Relaxed surfaces of ScHo2Ni2 (R-3)

Miller indices refer to the conventional cell with roughly a = 8.3 Å, c = 15.1 Å. A slab's termination, or an adsorbate's site, needn't be the most stable one. Unless it was free, the lattice is the bulk crystal's, which may come from another functional.

A (0001) slab (24 Ho, 24 Ni and 12 Sc atoms), relaxed in r2SCAN:
60
Lattice="8.2406 0 0 0 14.2731 0 0 0 25.7472" pbc="T T F"
Sc 0.043 0.018 7.751
Ho 5.975 9.322 8.746
Ho 5.177 4.474 8.82
Ho 1.219 7.556 8.811
Ho 5.224 0.599 8.9
Ho 1.036 11.312 8.866
Ho 1.976 2.409 8.975
Ni 6.818 12.583 9.124
Ni 7.467 2.135 9.185
Ni 2.186 13.873 9.199
Ni 6.649 6.772 9.39
Ni 3.206 9.456 9.38
Ni 2.569 5.197 9.455
Sc 4.16 11.912 9.729
Sc 8.213 4.744 9.96
Sc 4.129 7.139 10.614
Sc 8.217 0.02 10.728
Ni 4.905 9.655 11.17
Ni 1.807 12.328 11.165
Ni 5.651 13.661 11.219
Ni 0.778 2.533 11.32
Ni 5.882 5.228 11.307
Ni 1.55 6.596 11.274
Ho 7.07 11.269 11.619
Ho 3.153 0.505 11.714
Ho 6.226 2.511 11.718
Ho 3.027 4.163 11.836
Ho 7.287 7.668 11.769
Ho 2.06 9.605 11.755
Sc 4.116 11.893 12.768
Sc 0.005 4.759 12.979
Ho 1.093 12.489 13.911
Ho 0.967 1.874 14.033
Ho 2.06 7.047 13.993
Ho 5.074 8.984 13.978
Ho 6.135 14.141 14.029
Ho 5.291 5.383 14.128
Ni 6.479 11.424 14.44
Ni 3.343 14.119 14.427
Ni 6.71 2.991 14.529
Ni 2.571 10.056 14.473
Ni 2.313 4.324 14.583
Ni 7.456 6.997 14.577
Sc 4.143 2.359 15.019
Sc 8.232 9.512 15.133
Sc 4.148 11.908 15.788
Sc 8.201 4.74 16.018
Ni 1.551 11.455 16.292
Ni 0.915 7.196 16.367
Ni 5.712 9.88 16.357
Ni 1.935 2.779 16.548
Ni 4.894 0.244 16.563
Ni 5.543 4.069 16.623
Ho 7.137 1.78 16.848
Ho 2.144 14.243 16.773
Ho 3.084 5.34 16.881
Ho 2.902 9.096 16.936
Ho 7.184 12.178 16.927
Ho 6.386 7.33 17.001
Sc 4.078 2.36 17.997

A (2-1-16) slab (30 Ho, 30 Ni and 15 Sc atoms), relaxed in r2SCAN:
75
Lattice="10.8453 0 0 -4.5839 12.8264 0 0 0 25.0774" pbc="T T F"
Ho 3.472 0.385 7.845
Sc 0.147 7.742 7.906
Ho 0.166 2.731 8.001
Ni 2.045 9.654 7.982
Ho -2.648 9.845 8.029
Sc 3.461 3.718 8.085
Ni 9.156 0.314 8.347
Ni 5.657 2.134 8.273
Ho 6.638 4.87 8.278
Ni 1.312 5.262 8.407
Ni -2.369 7.21 8.533
Ho 4.651 10.404 8.537
Ho 3.323 7.09 8.569
Ni -0.13 10.526 8.647
Sc 1.96 12.379 8.557
Ni 2.188 1.832 9.614
Sc -4.275 12.773 9.85
Ho 8.119 2.1 10.029
Ni 4.618 5.088 10.041
Ho -1.134 5.344 10.005
Ni 1.142 6.932 10.244
Ho 6.436 7.675 10.247
Ni -3.655 10.287 10.448
Ni 3.771 12.104 10.407
Sc -1.277 8.501 10.539
Ho 1.783 9.624 10.54
Ni -0.068 2.581 10.641
Ho 4.741 2.175 10.675
Sc 1.923 4.341 10.701
Ho -1.194 11.686 10.871
Sc 6.559 4.773 11.896
Ni 8.428 6.624 12.149
Ho 3.591 6.89 12.07
Ho 4.931 10.239 12.084
Ni 3.935 4.152 12.378
Ni -3.576 11.767 12.373
Sc 9.617 0.6 12.539
Ho 1.952 12.468 12.523
Ho 1.852 1.558 12.554
Ni 7.38 2.259 12.704
Ni -0.131 9.874 12.699
Ni 6.221 7.402 12.928
Ho -1.127 3.787 12.993
Ho 0.213 7.136 13.007
Sc -2.755 9.253 13.181
Ho 4.998 2.34 14.207
Sc 1.881 9.685 14.376
Ni 3.872 11.445 14.436
Ho -0.937 11.851 14.403
Ho 2.021 4.402 14.537
Sc 5.081 5.525 14.538
Ni 7.459 3.739 14.629
Ni 0.033 1.922 14.67
Ho 8.213 6.351 14.83
Ni 2.663 7.094 14.833
Ni -0.814 8.938 15.036
Ho 6.53 11.926 15.048
Ho 4.938 8.682 15.072
Sc 8.079 1.253 15.227
Ni 1.616 12.194 15.463
Ni 3.934 3.5 16.43
Sc 1.844 1.647 16.521
Ho -0.847 3.622 16.54
Ni 6.173 6.816 16.544
Ho 0.481 6.936 16.509
Ni 10.077 0.885 16.73
Ni 2.492 8.764 16.671
Ho -2.834 9.156 16.799
Ni -1.853 11.892 16.805
Ho 6.452 4.181 17.049
Sc 0.343 10.308 16.992
Ni 1.759 4.372 17.095
Ho 3.638 11.295 17.076
Ho 4.916 0.815 17.233
Sc 3.657 6.284 17.172
